Relaxed surfaces of PtPb2 (Fm-3m)

Miller indices refer to the conventional cell with roughly a = 6.8 Å. A slab's termination, or an adsorbate's site, needn't be the most stable one. Unless it was free, the lattice is the bulk crystal's, which may come from another functional.

A (110) slab (14 Pb and 7 Pt atoms), relaxed in r2SCAN:
21
Lattice="4.7766 0 0 0 6.7552 0 0 0 28.7499" pbc="T T F"
Pb 2.388 1.658 7.126
Pb 2.388 5.097 7.126
Pt 0 0 7.5
Pb 0 1.731 9.62
Pt 2.388 3.378 9.569
Pb 0 5.024 9.62
Pt 0 0 11.947
Pb 2.388 1.694 11.987
Pb 2.388 5.061 11.987
Pb 0 1.68 14.375
Pt 2.388 3.378 14.375
Pb 0 5.075 14.375
Pt 0 0 16.803
Pb 2.388 1.694 16.763
Pb 2.388 5.061 16.763
Pb 0 1.731 19.13
Pb 0 5.024 19.13
Pt 2.388 3.378 19.181
Pt 0 0 21.25
Pb 2.388 1.658 21.624
Pb 2.388 5.097 21.624

A (110) slab (28 Pb and 14 Pt atoms), relaxed in r2SCAN:
42
Lattice="4.7766 0 0 0 13.5103 0 0 0 31.1382" pbc="T T F"
Pb 2.388 1.608 7.337
Pb 2.388 11.847 7.339
Pt 0 13.481 7.652
Pb 0 5.058 9.409
Pb 0 8.436 9.403
Pb 0 1.737 9.742
Pt 2.388 3.309 9.691
Pt 2.388 10.184 9.74
Pb 0 11.743 9.762
Pb 2.388 5.078 11.873
Pt 0 6.752 11.881
Pb 2.388 8.402 11.904
Pt 0 13.489 12.049
Pb 2.388 1.656 12.073
Pb 2.388 11.827 12.115
Pt 2.388 3.427 14.306
Pb 0 5.097 14.297
Pb 0 8.429 14.325
Pb 0 1.693 14.421
Pt 2.388 10.064 14.362
Pb 0 11.79 14.464
Pb 2.388 1.685 16.717
Pb 2.388 5.098 16.674
Pt 0 6.824 16.776
Pb 2.388 8.459 16.814
Pb 2.388 11.79 16.841
Pt 0 13.461 16.832
Pb 0 5.061 19.023
Pb 0 1.721 19.066
Pt 2.388 3.399 19.089
Pb 0 8.486 19.234
Pt 2.388 10.136 19.257
Pb 0 11.81 19.265
Pt 0 0.068 21.447
Pb 2.388 1.64 21.397
Pb 2.388 5.145 21.376
Pt 0 6.704 21.398
Pb 2.388 8.452 21.735
Pb 2.388 11.83 21.729
Pt 2.388 3.407 23.486
Pb 0 1.77 23.801
Pb 0 5.041 23.799

A (111) slab (8 Pb and 4 Pt atoms), relaxed in r2SCAN:
12
Lattice="4.7766 0 0 -2.3883 4.1367 0 0 0 28.0703" pbc="T T F"
Pb 2.388 1.379 7.206
Pt 0 0 8.311
Pb 0 2.758 9.111
Pb 0 0 11.147
Pt 0 2.758 12.027
Pb 2.388 1.379 13.097
Pb 0 2.758 14.973
Pt 2.388 1.379 16.044
Pb 0 0 16.923
Pb 2.388 1.379 18.959
Pt 0 0 19.759
Pb 0 2.758 20.864

A (331) slab (20 Pb and 10 Pt atoms), relaxed in r2SCAN:
30
Lattice="4.7766 0 0 2.3883 10.4104 0 0 0 29.1425" pbc="T T F"
Pb 2.383 1.727 7.306
Pt 4.77 0.182 7.936
Pb 4.774 8.901 7.884
Pb 4.775 5.511 8.574
Pt 2.385 3.863 9.264
Pb 4.773 2.346 9.631
Pb 2.39 9.279 10.324
Pt 4.778 7.659 10.648
Pb 2.391 6.031 11.018
Pb 2.388 2.714 11.934
Pt 4.775 1.06 12.215
Pb 4.776 9.82 12.639
Pb 4.779 6.567 13.383
Pt 2.388 4.941 13.748
Pb 4.774 3.289 14.215
Pb 2.391 10.409 14.928
Pt 4.777 8.757 15.394
Pb 2.386 7.131 15.759
Pb 2.389 3.878 16.503
Pt 4.778 2.227 16.927
Pb 2.389 0.574 17.209
Pb 4.774 7.667 18.124
Pt 2.387 6.039 18.494
Pb 4.775 4.419 18.818
Pb 4.78 0.942 19.511
Pt 4.78 9.835 19.879
Pb 2.39 8.187 20.569
Pt 4.783 3.105 21.207
Pb 2.391 4.797 21.258
Pb 2.394 1.561 21.837

A (100) slab (20 Pb and 10 Pt atoms), relaxed in r2SCAN:
30
Lattice="6.7552 0 0 0 6.7552 0 0 0 31.3079" pbc="T T F"
Pt 0 0 7.992
Pb 1.779 1.779 8.913
Pb 4.976 1.779 8.913
Pb 1.779 4.976 8.913
Pb 4.976 4.976 8.913
Pt 3.378 0 10.678
Pt 0 3.378 10.688
Pb 1.69 1.685 12.275
Pb 5.066 1.685 12.275
Pb 1.69 5.07 12.275
Pb 5.066 5.07 12.275
Pt 3.378 3.378 13.945
Pt 0 0 13.977
Pb 1.688 1.689 15.654
Pb 5.067 1.689 15.654
Pb 1.688 5.066 15.654
Pb 5.067 5.066 15.654
Pt 0 3.378 17.331
Pt 3.378 0 17.363
Pb 1.69 1.693 19.033
Pb 5.066 1.693 19.033
Pb 1.69 5.062 19.033
Pb 5.066 5.062 19.033
Pt 0 0 20.62
Pt 3.378 3.378 20.63
Pb 1.779 1.598 22.395
Pb 4.976 1.598 22.395
Pb 1.779 5.157 22.395
Pb 4.976 5.157 22.395
Pt 0 3.378 23.316
